Relaxed structures from a DFT study of Si in place of Hf at the 180° domain wall on (110) in polar orthorhombic (Pca21) HfO2

They can include metastable forms and reference structures, such as a clean host or a free molecule. Learned potentials proposed many of the starting structures, and made any amorphous part.

The defect with the wall at one place (Hf71O144Si), relaxed in r2SCAN+rVV10:
216
Lattice="10.0866 0 0 5.0433 7.2485 0 -0.0003 -2.2164 32.4521" pbc="T T T"
O 2.245 2.002 0.069
O 7.289 2.002 0.068
Hf 7.676 3.916 0.714
Hf 12.72 3.916 0.715
Hf 2.43 0.136 0.835
Hf 7.474 0.136 0.835
O 4.591 2.909 1.031
O 9.634 2.909 1.03
O 6.321 5.588 1.017
O 11.364 5.588 1.017
O 8.838 5.635 1.115
O 13.882 5.636 1.115
O 3.764 0.579 2.441
O 8.807 0.579 2.441
O 7.004 3.278 2.523
O 12.048 3.279 2.524
O 1.247 0.602 2.626
O 6.29 0.601 2.626
Hf 5.05 6.065 2.741
Hf 10.093 6.065 2.741
Hf 5.078 2.305 2.893
Hf 10.122 2.306 2.893
O 4.441 4.239 3.419
O 9.484 4.239 3.417
O 6.936 5.734 3.771
O 11.978 5.733 3.773
Hf 2.549 0.449 4.31
Hf 7.592 0.449 4.31
Hf 7.607 3.944 4.439
Hf 12.651 3.944 4.442
O 3.815 2.11 4.622
O 8.859 2.109 4.62
O 9.43 6.652 4.648
O 14.473 6.651 4.649
O 6.337 2.234 4.705
O 11.382 2.235 4.705
O 1.871 -0.121 6.133
O 6.917 -0.125 6.135
O 3.818 4.298 6.112
O 8.862 4.296 6.107
O 6.34 4.408 6.214
O 11.383 4.405 6.217
Hf 5.076 2.582 6.368
Hf 10.119 2.581 6.365
Hf 5.075 6.082 6.488
Hf 10.122 6.082 6.485
O 4.398 0.776 7.005
O 9.442 0.774 7.007
O 6.92 2.271 7.422
O 11.957 2.273 7.435
Hf 7.6 4.222 7.93
Hf 12.644 4.221 7.941
Hf 2.559 0.473 8.064
Hf 7.604 0.474 8.064
O 8.862 5.895 8.206
O 13.908 5.893 8.219
O 4.392 3.172 8.293
O 9.434 3.167 8.288
O 6.337 6.016 8.317
O 11.383 6.013 8.319
O 3.818 0.818 9.725
O 8.863 0.812 9.736
O 1.297 0.941 9.849
O 6.343 0.932 9.833
O 6.907 3.657 9.752
O 11.974 3.67 9.779
Hf 5.087 6.357 9.987
Hf 10.124 6.356 9.98
Hf 5.073 2.601 10.121
Hf 10.133 2.618 10.113
O 4.409 4.559 10.648
O 9.435 4.56 10.606
O 6.936 6.061 11.025
O 11.953 6.047 11.063
Hf 7.6 0.748 11.555
Hf 2.56 0.758 11.568
Hf 7.597 4.244 11.656
Hf 12.675 4.252 11.713
O 3.824 2.425 11.837
O 8.875 2.417 11.829
O 4.4 -0.281 11.906
O 9.415 -0.327 11.926
O 6.34 2.521 11.935
O 11.395 2.563 11.947
O 8.89 4.615 13.297
O 1.851 0.191 13.388
O 6.918 0.185 13.404
O 6.35 4.742 13.375
O 3.844 4.529 13.453
O 11.402 4.747 13.474
Hf 10.14 2.884 13.608
Hf 10.117 -0.86 13.748
Hf 5.085 -0.837 13.716
Hf 5.139 2.861 13.656
O 4.415 1.1 14.264
O 9.472 1.095 14.287
O 7.089 2.613 14.516
O 12.046 2.615 14.635
Hf 7.626 4.571 15.046
Hf 12.615 4.566 15.19
Hf 2.514 0.789 15.331
Hf 7.564 0.819 15.308
O 3.77 -1.015 15.369
O 8.806 -1.022 15.425
O 9.536 3.566 15.49
O 1.248 -1.016 15.588
O 6.29 -0.917 15.662
O 4.807 3.44 15.681
O 11.266 1.18 16.906
O 6.203 1.488 16.858
O 7.164 3.926 16.932
O 3.686 1.159 17.027
O 8.776 1.215 17.031
O 12.085 3.924 16.998
Hf 9.994 -0.609 17.22
Hf 4.864 -0.51 17.188
Si 5.643 3.186 17.159
Hf 10.124 2.911 17.319
O 4.855 4.617 17.829
O 9.728 4.829 17.936
O 2.828 -0.857 18.111
O 8.05 -0.875 18.142
Hf 2.482 1.098 18.736
Hf 7.498 1.055 18.744
Hf 12.801 4.452 18.849
O 6.253 2.847 18.893
Hf 7.744 4.569 18.893
O 5.641 0.016 19.014
O 10.627 0.012 19.067
O 8.82 2.743 19.067
O 11.338 2.779 19.102
O 3.73 2.72 19.216
O 3.192 0.404 20.544
O 8.237 0.447 20.54
O 6.408 4.935 20.469
O 11.458 4.942 20.45
O 13.974 5.005 20.648
Hf 5.092 3.201 20.698
O 8.925 4.997 20.652
Hf 10.156 3.204 20.772
Hf 5.103 -0.556 20.903
Hf 10.136 -0.553 20.927
O 5.798 1.397 21.334
O 10.801 1.384 21.429
O 8.294 2.88 21.804
O 3.266 2.877 21.855
Hf 7.614 4.829 22.345
Hf 12.675 4.833 22.329
Hf 2.579 1.081 22.458
Hf 7.618 1.088 22.457
O 1.319 -0.75 22.644
O 6.359 -0.738 22.616
O 3.852 -0.62 22.723
O 8.881 -0.616 22.729
O 5.793 3.778 22.663
O 10.836 3.795 22.669
O 6.361 1.43 24.119
O 11.411 1.439 24.134
O 3.845 1.545 24.245
O 8.886 1.553 24.235
O 8.316 4.27 24.157
O 13.357 4.281 24.16
Hf 5.103 -0.279 24.389
Hf 10.149 -0.274 24.393
Hf 5.103 3.225 24.494
Hf 10.155 3.221 24.513
O 5.786 5.168 25.023
O 10.832 5.167 25.022
O 3.262 -0.583 25.445
O 8.307 -0.577 25.447
Hf 2.59 1.364 25.96
Hf 7.628 1.364 25.958
Hf 7.628 4.86 26.082
Hf 12.675 4.863 26.083
O 6.364 3.035 26.225
O 11.41 3.037 26.236
O 5.794 0.318 26.316
O 10.837 0.318 26.317
O 3.845 3.149 26.337
O 8.891 3.147 26.336
O 6.369 5.207 27.743
O 11.412 5.21 27.745
O 3.279 0.793 27.801
O 8.321 0.796 27.798
O 8.891 5.334 27.829
O 13.935 5.335 27.829
Hf 5.098 3.499 28.003
Hf 10.143 3.5 28.007
Hf 5.114 -0.254 28.138
Hf 10.157 -0.253 28.139
O 5.772 1.711 28.675
O 10.814 1.711 28.678
O 8.266 3.205 29.03
O 13.309 3.205 29.03
Hf 7.628 5.138 29.555
Hf 12.672 5.139 29.555
Hf 2.614 1.379 29.706
Hf 7.657 1.379 29.705
O 1.373 -0.406 29.822
O 6.416 -0.406 29.822
O 5.702 4.165 29.924
O 10.746 4.165 29.925
O 3.899 -0.384 30.009
O 8.942 -0.383 30.008
O 3.868 1.808 31.334
O 8.911 1.809 31.334
O 6.385 1.856 31.431
O 11.428 1.856 31.432
O 8.115 4.535 31.418
O 13.159 4.535 31.418
Hf 5.233 0.059 31.612
Hf 10.276 0.059 31.612
Hf 5.03 3.528 31.732
Hf 10.073 3.528 31.733
O 0.374 -1.807 32.38
O 5.417 -1.807 32.381

The defect with the wall at one place (Hf71O144Si), relaxed in r2SCAN+rVV10:
216
Lattice="10.0866 0 0 5.0433 7.2485 0 -0.0003 -2.2164 32.4521" pbc="T T T"
O 2.252 2.003 0.066
O 7.295 2.003 0.066
Hf 7.681 3.915 0.712
Hf 12.725 3.915 0.713
Hf 2.437 0.136 0.833
Hf 7.48 0.136 0.833
O 4.596 2.908 1.029
O 9.639 2.908 1.029
O 6.327 5.588 1.015
O 11.371 5.588 1.015
O 8.844 5.634 1.113
O 13.888 5.634 1.114
O 3.772 0.574 2.44
O 8.815 0.574 2.44
O 7.011 3.273 2.522
O 12.055 3.274 2.523
O 1.255 0.595 2.626
O 6.298 0.594 2.626
Hf 5.058 6.059 2.739
Hf 10.101 6.059 2.739
Hf 5.086 2.299 2.89
Hf 10.13 2.3 2.889
O 4.449 4.232 3.417
O 9.492 4.232 3.416
O 6.943 5.725 3.771
O 11.985 5.725 3.772
Hf 2.558 0.44 4.308
Hf 7.601 0.439 4.308
Hf 7.617 3.935 4.437
Hf 12.661 3.935 4.439
O 3.825 2.101 4.619
O 8.869 2.099 4.618
O 9.438 6.641 4.647
O 14.481 6.64 4.648
O 6.348 2.223 4.702
O 11.392 2.224 4.703
O 1.881 -0.135 6.131
O 6.928 -0.138 6.133
O 3.829 4.283 6.111
O 8.874 4.282 6.107
O 6.353 4.392 6.213
O 11.395 4.39 6.216
Hf 5.088 2.567 6.365
Hf 10.131 2.566 6.362
Hf 5.088 6.066 6.485
Hf 10.133 6.066 6.481
O 4.409 0.76 7.001
O 9.454 0.757 7.003
O 6.931 2.254 7.421
O 11.969 2.256 7.434
Hf 7.613 4.203 7.932
Hf 12.656 4.203 7.941
Hf 2.572 0.455 8.06
Hf 7.618 0.456 8.059
O 8.876 5.877 8.203
O 13.922 5.874 8.216
O 9.448 3.149 8.287
O 4.406 3.155 8.292
O 6.352 5.995 8.314
O 11.398 5.994 8.316
O 3.835 0.799 9.718
O 8.883 0.789 9.728
O 1.313 0.915 9.847
O 6.358 0.91 9.834
O 6.924 3.631 9.755
O 11.989 3.647 9.779
Hf 5.101 6.332 9.985
Hf 10.137 6.332 9.977
Hf 5.09 2.582 10.117
Hf 10.15 2.597 10.11
O 4.42 4.533 10.646
O 9.445 4.534 10.603
O 6.943 6.028 11.027
O 11.958 6.017 11.066
Hf 7.621 0.727 11.543
Hf 2.579 0.732 11.557
Hf 7.616 4.223 11.664
Hf 12.691 4.23 11.715
O 3.841 2.4 11.836
O 8.892 2.388 11.825
O 9.425 -0.365 11.921
O 4.404 -0.319 11.896
O 6.353 2.511 11.947
O 11.412 2.543 11.949
O 8.913 4.56 13.302
O 1.852 0.171 13.358
O 6.938 0.178 13.371
O 6.375 4.71 13.421
O 3.868 4.499 13.46
O 11.439 4.697 13.503
Hf 10.164 2.853 13.613
Hf 0.049 -0.889 13.748
Hf 5.122 -0.885 13.702
Hf 5.138 2.826 13.654
O 4.409 1.057 14.234
O 9.458 1.058 14.259
O 7.012 2.584 14.593
O 12.028 2.576 14.676
Hf 7.655 4.545 15.091
Hf 12.671 4.506 15.24
Hf 2.55 0.746 15.304
Hf 7.592 0.788 15.287
O 8.895 6.161 15.364
O 9.472 3.473 15.51
O 13.917 6.175 15.483
O 1.309 -0.974 15.56
O 6.358 -0.916 15.565
O 4.611 3.346 15.744
O 6.963 3.959 16.943
O 3.665 0.888 16.967
O 8.768 1.141 16.962
O 11.287 1.234 17.028
O 6.15 1.486 17
O 11.918 3.953 17.024
Hf 5.054 -0.576 17.204
Hf 10.105 -0.599 17.245
Si 5.479 3.205 17.22
Hf 10.053 2.902 17.365
O 4.599 4.672 17.821
O 9.402 4.889 17.859
O 6.984 -0.841 18.171
O 1.835 -0.893 18.273
Hf 2.569 1.085 18.727
Hf 7.482 1.091 18.715
Hf 12.617 4.493 18.904
Hf 7.556 4.594 18.937
O 8.727 2.756 19.04
O 6.137 2.898 18.971
O 9.439 0.024 19.111
O 4.496 0.07 19.138
O 3.653 2.748 19.149
O 11.248 2.794 19.19
O 11.352 4.982 20.501
O 2.049 0.445 20.604
O 7.039 0.536 20.596
O 6.295 4.941 20.554
O 8.816 5.025 20.629
O 13.871 5.021 20.62
Hf 4.898 3.211 20.761
Hf 9.965 3.225 20.813
Hf 5.131 -0.554 20.942
Hf 10.192 -0.555 20.912
O 4.718 1.357 21.582
O 9.786 1.353 21.556
O 7.918 2.952 21.708
O 12.949 2.957 21.749
Hf 7.518 4.854 22.379
Hf 12.585 4.863 22.361
Hf 2.694 1.078 22.473
Hf 7.74 1.085 22.478
O 8.893 -0.709 22.646
O 3.845 -0.725 22.675
O 6.38 -0.659 22.75
O 5.567 3.842 22.674
O 10.613 3.866 22.67
O 1.326 -0.666 22.759
O 6.414 1.517 24.09
O 11.453 1.523 24.091
O 8.21 4.209 24.173
O 13.259 4.231 24.17
O 3.883 1.541 24.275
O 8.928 1.544 24.264
Hf 5.123 -0.241 24.388
Hf 10.166 -0.242 24.388
Hf 5.096 3.244 24.531
Hf 10.145 3.245 24.538
O 5.737 5.181 25.062
O 10.777 5.181 25.06
O 3.237 -0.574 25.417
O 8.28 -0.569 25.41
Hf 2.588 1.386 25.957
Hf 7.631 1.387 25.955
Hf 7.617 4.878 26.084
Hf 12.662 4.881 26.082
O 5.793 0.344 26.299
O 10.834 0.346 26.297
O 6.363 3.047 26.267
O 11.408 3.05 26.267
O 3.839 3.164 26.346
O 8.887 3.16 26.344
O 8.89 -1.9 27.825
O 3.274 0.801 27.793
O 8.317 0.8 27.792
O 6.366 5.233 27.751
O 11.41 5.233 27.751
O 8.89 5.346 27.826
Hf 5.1 3.514 28.007
Hf 10.145 3.515 28.01
Hf 5.116 -0.239 28.134
Hf 10.159 -0.239 28.134
O 5.765 1.717 28.681
O 10.809 1.717 28.68
O 8.264 3.214 29.03
O 13.307 3.215 29.031
Hf 7.631 5.149 29.554
Hf 12.675 5.15 29.553
Hf 2.615 1.388 29.703
Hf 7.658 1.388 29.702
O 1.375 -0.397 29.822
O 6.419 -0.397 29.823
O 5.706 4.172 29.926
O 10.75 4.172 29.927
O 3.903 -0.376 30.002
O 8.947 -0.375 30.001
O 3.871 1.811 31.332
O 8.914 1.811 31.332
O 6.389 1.858 31.431
O 11.432 1.858 31.431
O 8.122 4.54 31.417
O 13.166 4.541 31.417
Hf 5.236 0.061 31.609
Hf 10.28 0.062 31.609
Hf 5.034 3.531 31.731
Hf 10.078 3.531 31.732
O 0.38 -1.805 32.38
O 5.423 -1.805 32.381

The defect with the wall at one place (Hf71O144Si), relaxed in r2SCAN+rVV10:
216
Lattice="10.0866 0 0 5.0433 7.2485 0 -0.0003 -2.2164 32.4521" pbc="T T T"
O 2.224 2.002 0.069
O 7.266 2.002 0.07
Hf 7.653 3.917 0.713
Hf 12.696 3.918 0.712
Hf 2.414 0.139 0.837
Hf 7.457 0.138 0.838
O 4.571 2.914 1.034
O 9.614 2.914 1.034
O 6.303 5.59 1.018
O 11.346 5.59 1.017
O 8.818 5.634 1.12
O 13.862 5.634 1.12
O 3.757 0.58 2.438
O 8.801 0.58 2.438
O 6.998 3.278 2.525
O 12.04 3.279 2.524
O 1.24 0.6 2.624
O 6.283 0.6 2.625
Hf 5.043 6.065 2.74
Hf 10.086 6.065 2.739
Hf 5.075 2.305 2.891
Hf 10.118 2.305 2.89
O 4.442 4.239 3.417
O 9.485 4.239 3.418
O 6.936 5.733 3.768
O 11.981 5.733 3.767
Hf 2.552 0.449 4.303
Hf 7.595 0.449 4.303
Hf 7.613 3.944 4.438
Hf 12.657 3.943 4.435
O 3.821 2.108 4.619
O 8.864 2.108 4.619
O 9.436 6.652 4.646
O 14.479 6.652 4.647
O 6.345 2.23 4.7
O 11.388 2.228 4.697
O 1.893 -0.128 6.13
O 6.937 -0.126 6.13
O 3.838 4.295 6.101
O 8.88 4.295 6.102
O 6.359 4.402 6.209
O 11.402 4.402 6.202
Hf 5.096 2.578 6.362
Hf 10.138 2.579 6.358
Hf 5.1 6.079 6.479
Hf 10.142 6.078 6.478
O 4.426 0.77 6.999
O 9.47 0.771 7
O 6.946 2.269 7.418
O 11.99 2.269 7.412
Hf 7.628 4.218 7.926
Hf 12.674 4.22 7.915
Hf 2.592 0.469 8.053
Hf 7.635 0.468 8.055
O 8.896 5.888 8.207
O 13.939 5.89 8.207
O 4.425 3.166 8.286
O 9.468 3.169 8.281
O 6.372 6.003 8.309
O 11.415 6.004 8.3
O 3.866 0.809 9.717
O 8.911 0.814 9.72
O 12.003 3.656 9.744
O 1.348 0.925 9.817
O 6.39 0.93 9.823
O 6.968 3.653 9.76
Hf 10.177 6.345 9.973
Hf 5.13 6.355 9.977
Hf 5.137 2.6 10.105
Hf 10.17 2.6 10.096
O 9.5 4.55 10.624
O 4.468 4.553 10.617
O 6.979 6.051 11.036
O 12.049 6.054 10.997
Hf 2.627 0.743 11.535
Hf 7.66 0.739 11.544
Hf 12.715 4.234 11.64
Hf 7.654 4.242 11.682
O 3.894 2.417 11.825
O 8.927 2.417 11.823
O 4.465 -0.303 11.895
O 9.506 -0.301 11.916
O 6.411 2.515 11.939
O 11.461 2.499 11.902
O 11.447 4.713 13.307
O 1.956 0.17 13.393
O 6.984 0.176 13.381
O 3.894 4.579 13.353
O 8.921 4.593 13.354
O 6.407 4.703 13.418
Hf 5.194 2.867 13.634
Hf 10.226 2.856 13.564
Hf 0.126 -0.875 13.729
Hf 5.149 -0.874 13.716
O 4.509 1.077 14.258
O 9.569 1.09 14.287
O 12.154 2.589 14.556
O 7.097 2.6 14.653
Hf 12.698 4.538 15.03
Hf 7.754 4.518 15.159
Hf 7.633 0.737 15.307
Hf 2.599 0.773 15.28
O 3.876 -0.977 15.431
O 8.912 -1.042 15.407
O 9.869 3.627 15.436
O 4.579 3.475 15.54
O 11.433 6.174 15.526
O 1.373 -1.038 15.6
O 6.393 1.019 16.905
O 11.365 1.216 16.883
O 8.877 1.201 17.039
O 3.87 1.493 17.041
O 7.985 3.874 17.038
O 12.796 3.887 16.997
Hf 10.08 -0.615 17.196
Hf 5.065 -0.535 17.188
Si 4.281 3.237 17.193
Hf 10.033 2.943 17.333
O 5.299 4.574 17.678
O 10.589 4.89 17.897
O 3.101 -0.828 18.107
O 8.2 -0.908 18.193
Hf 2.508 1.097 18.71
Hf 7.478 1.127 18.698
O 3.799 2.969 18.943
Hf 7.472 4.509 18.89
Hf 12.475 4.654 18.951
O 10.765 -0.056 19.051
O 5.684 0.022 19.113
O 11.336 2.737 19.108
O 8.839 2.863 19.101
O 6.38 2.747 19.29
O 3.17 0.537 20.532
O 8.186 0.5 20.541
O 6.208 4.975 20.519
O 11.255 4.943 20.576
O 8.74 5.031 20.605
O 13.79 5.03 20.656
Hf 5.005 3.211 20.752
Hf 10.04 3.195 20.803
Hf 4.981 -0.527 20.933
Hf 10.018 -0.535 20.913
O 10.707 1.385 21.429
O 5.624 1.39 21.495
O 3.119 2.896 21.791
O 8.209 2.899 21.847
Hf 7.509 4.845 22.349
Hf 12.563 4.84 22.38
Hf 2.481 1.103 22.476
Hf 7.513 1.099 22.465
O 1.214 -0.724 22.632
O 6.261 -0.734 22.65
O 3.73 -0.618 22.735
O 8.78 -0.61 22.743
O 5.69 3.792 22.686
O 10.734 3.784 22.718
O 11.328 1.443 24.149
O 6.287 1.444 24.159
O 3.76 1.56 24.238
O 8.223 4.282 24.169
O 13.278 4.266 24.176
O 8.802 1.555 24.253
Hf 5.02 -0.27 24.398
Hf 10.061 -0.268 24.396
Hf 5.035 3.225 24.527
Hf 10.062 3.225 24.539
O 5.708 5.177 25.034
O 10.751 5.177 25.044
O 3.186 -0.57 25.455
O 8.228 -0.578 25.459
Hf 2.514 1.368 25.972
Hf 7.555 1.366 25.974
Hf 7.557 4.87 26.091
Hf 12.603 4.865 26.098
O 5.716 0.323 26.325
O 10.763 0.324 26.324
O 6.296 3.045 26.25
O 11.338 3.042 26.252
O 3.777 3.147 26.351
O 8.814 3.154 26.355
O 3.216 0.794 27.808
O 8.261 0.793 27.809
O 6.309 5.217 27.756
O 11.353 5.216 27.758
O 8.833 5.338 27.837
O 13.877 5.336 27.837
Hf 5.041 3.502 28.015
Hf 10.083 3.502 28.018
Hf 10.102 -0.251 28.149
Hf 5.058 -0.251 28.15
O 5.717 1.713 28.687
O 10.758 1.713 28.689
O 8.212 3.207 29.039
O 13.255 3.207 29.037
Hf 7.579 5.141 29.563
Hf 12.623 5.141 29.564
Hf 2.567 1.381 29.713
Hf 7.611 1.38 29.713
O 1.327 -0.403 29.83
O 6.37 -0.403 29.831
O 5.657 4.166 29.93
O 10.7 4.167 29.931
O 3.852 -0.382 30.017
O 8.896 -0.384 30.017
O 3.835 1.811 31.335
O 8.878 1.81 31.335
O 6.351 1.855 31.438
O 11.394 1.855 31.438
O 8.083 4.532 31.421
O 13.126 4.531 31.421
Hf 5.196 0.058 31.616
Hf 10.24 0.058 31.615
Hf 5.001 3.528 31.74
Hf 10.044 3.528 31.74
O 0.344 -1.805 32.386
O 5.387 -1.805 32.386
